Relaxed structures: Fm-3m Au(111) on I4/mmm Ba2PbO4(112)

12 cells of Au(111) on 2 of Ba2PbO4(112), with [10-1] along [1-10]; the film is strained by +4.8% and −3.5% in the plane and −0.9% along its normal. The learned potential PET-MAD placed the film on the substrate, for up to three pairs of terminations. DFT then relaxed up to 6 Å on each side of the interface, with the rest of the substrate held and the rest of the film rigid, and the same atoms of each slab alone.

The interface (Au60Ba28O56Pb14), relaxed in r2SCAN+rVV10:
158
Lattice="6.0957 0 0 0 14.5802 0 0 0 44.8" pbc="T T F"
O 3.908 0.855 7.235
O 0.308 6.028 7.242
O 3.908 8.145 7.235
O 0.308 13.318 7.242
Ba 2.893 5.891 7.496
Ba 2.893 13.181 7.496
Pb 5.831 0.521 8.08
Pb 5.831 7.811 8.08
O 0.144 2.336 9.029
O 0.144 9.627 9.029
Ba 2.934 2.063 9.244
Ba 2.934 9.353 9.244
O 1.6 7.07 9.527
O 1.6 14.361 9.527
O 4.742 6.986 9.755
O 4.742 14.276 9.755
O 3.045 4.48 9.991
O 3.045 11.77 9.991
Ba 0.035 4.708 10.085
Ba 0.035 11.998 10.085
Pb 3.054 6.397 10.983
Pb 3.054 13.687 10.983
Ba 0.02 0.811 11.821
Ba 0.02 8.101 11.821
O 3.046 1.068 11.904
O 3.046 8.358 11.904
O 1.524 5.734 12.378
O 4.572 5.734 12.378
O 1.524 13.024 12.378
O 4.572 13.024 12.378
O 0 3.134 12.859
O 0 10.424 12.859
Ba 3.048 3.355 12.961
Ba 3.048 10.645 12.961
Pb 0 5.097 13.763
Pb 0 12.387 13.763
Ba 3.048 6.839 14.564
Ba 3.048 14.129 14.564
O 0 7.06 14.666
O 0 14.35 14.666
O 1.524 4.46 15.147
O 4.572 4.46 15.147
O 1.524 11.75 15.147
O 4.572 11.75 15.147
O 3.048 1.86 15.628
O 3.048 9.15 15.628
Ba 0 2.081 15.73
Ba 0 9.371 15.73
Pb 3.048 3.823 16.532
Pb 3.048 11.113 16.532
Ba 0 5.564 17.333
Ba 0 12.854 17.333
O 3.048 5.786 17.435
O 3.048 13.076 17.435
O 1.524 3.186 17.916
O 4.572 3.186 17.916
O 1.524 10.476 17.916
O 4.572 10.476 17.916
O 0 0.586 18.397
O 0 7.876 18.397
Ba 3.048 0.807 18.499
Ba 3.048 8.097 18.499
Pb 0 2.549 19.3
Pb 0 9.839 19.3
Ba 3.048 4.29 20.102
Ba 3.048 11.58 20.102
O 0 4.511 20.204
O 0 11.802 20.204
O 1.512 1.937 20.708
O 4.544 1.913 20.678
O 1.515 9.153 20.698
O 4.547 9.206 20.651
O 3.112 6.574 21.247
O 3 13.875 21.207
Ba 0.028 6.816 21.268
Ba 6.068 14.138 21.372
Pb 3.078 8.563 22.047
Pb 3.027 1.291 22.073
Ba 0.036 10.367 22.84
O 3.024 10.534 22.945
Ba 6.055 2.968 22.998
O 3.098 3.308 22.952
O 4.727 8.065 23.401
O 1.5 0.734 23.536
O 4.585 0.685 23.462
O 1.669 7.899 23.567
O 6.025 12.687 23.724
Ba 2.91 12.972 23.831
O 0.176 5.428 23.864
Ba 3.069 5.621 23.918
Pb 6.07 7.24 24.888
Pb 5.902 14.405 25.155
Ba 3.009 1.951 25.341
Ba 3.105 9.277 25.333
O 5.609 2.105 25.771
O 0.399 9.117 25.758
O 4.223 6.914 25.947
O 3.743 14.118 25.929
Au 5.294 2.118 27.899
Au 0.591 14.04 27.913
Au 0.611 4.512 27.968
Au 4.949 6.74 28.033
Au 0.445 9.248 27.987
Au 2.03 11.63 28.047
Au 5.105 11.667 28.046
Au 3.584 14.053 28.018
Au 3.468 4.346 28.055
Au 2.006 6.864 28.053
Au 2.006 1.959 28.277
Au 3.567 9.293 28.352
Au 5.096 0.274 30.28
Au 0.446 7.537 30.349
Au 2.074 0.223 30.421
Au 3.649 2.682 30.404
Au 5.088 5.134 30.375
Au 3.572 12.412 30.411
Au 0.5 12.473 30.397
Au 0.449 2.687 30.466
Au 2.008 5.079 30.454
Au 3.513 7.511 30.481
Au 1.932 9.987 30.464
Au 5.138 10.008 30.482
Au 0.497 0.984 32.766
Au 3.545 0.984 32.766
Au 2.021 3.414 32.766
Au 5.069 3.414 32.766
Au 0.497 5.844 32.766
Au 3.545 5.844 32.766
Au 2.021 8.274 32.766
Au 5.069 8.274 32.766
Au 0.497 10.704 32.766
Au 3.545 10.704 32.766
Au 2.021 13.134 32.766
Au 5.069 13.134 32.766
Au 2.019 1.731 35.117
Au 5.066 1.731 35.117
Au 0.495 4.161 35.117
Au 3.543 4.161 35.117
Au 2.019 6.591 35.117
Au 5.066 6.591 35.117
Au 0.495 9.021 35.117
Au 3.543 9.021 35.117
Au 2.019 11.451 35.117
Au 5.066 11.451 35.117
Au 0.495 13.881 35.117
Au 3.543 13.881 35.117
Au 2.019 0.042 37.518
Au 5.067 0.042 37.518
Au 0.495 2.472 37.518
Au 3.543 2.472 37.518
Au 2.019 4.902 37.518
Au 5.067 4.902 37.518
Au 0.495 7.332 37.518
Au 3.543 7.332 37.518
Au 2.019 9.762 37.518
Au 5.067 9.762 37.518
Au 0.495 12.192 37.518
Au 3.543 12.192 37.518

The strained slab of Fm-3m Au(111) alone (Au60), relaxed in r2SCAN+rVV10:
60
Lattice="6.0957 0 0 0 14.5802 0 0 0 23.04" pbc="T T F"
Au 2.048 1.968 6.818
Au 5.094 1.967 6.818
Au 0.523 4.397 6.818
Au 3.571 4.399 6.818
Au 2.048 6.828 6.818
Au 5.096 6.829 6.818
Au 0.525 9.258 6.817
Au 3.571 9.259 6.817
Au 2.046 11.689 6.817
Au 5.096 11.687 6.817
Au 0.522 14.119 6.818
Au 3.571 14.117 6.818
Au 2.046 0.26 9.183
Au 5.094 0.259 9.184
Au 0.522 2.689 9.183
Au 3.57 2.69 9.184
Au 2.046 5.12 9.184
Au 5.094 5.12 9.184
Au 3.57 7.55 9.183
Au 0.521 7.55 9.184
Au 2.046 9.979 9.184
Au 5.093 9.98 9.183
Au 0.523 12.41 9.184
Au 3.569 12.409 9.183
Au 0.521 0.971 11.518
Au 3.569 0.971 11.518
Au 2.045 3.401 11.518
Au 5.093 3.401 11.518
Au 0.521 5.831 11.518
Au 3.569 5.831 11.518
Au 2.045 8.261 11.518
Au 5.093 8.261 11.518
Au 0.521 10.691 11.518
Au 3.569 10.691 11.518
Au 2.045 13.121 11.518
Au 5.093 13.121 11.518
Au 2.043 1.718 13.868
Au 5.091 1.718 13.868
Au 0.519 4.148 13.868
Au 3.567 4.148 13.868
Au 2.043 6.578 13.868
Au 5.091 6.578 13.868
Au 0.519 9.008 13.868
Au 3.567 9.008 13.868
Au 2.043 11.438 13.868
Au 5.091 11.438 13.868
Au 0.519 13.868 13.868
Au 3.567 13.868 13.868
Au 2.043 0.029 16.269
Au 5.091 0.029 16.269
Au 0.519 2.459 16.269
Au 3.567 2.459 16.269
Au 2.043 4.889 16.269
Au 5.091 4.889 16.269
Au 0.519 7.319 16.269
Au 3.567 7.319 16.269
Au 2.043 9.75 16.269
Au 5.091 9.75 16.269
Au 0.519 12.18 16.269
Au 3.567 12.18 16.269
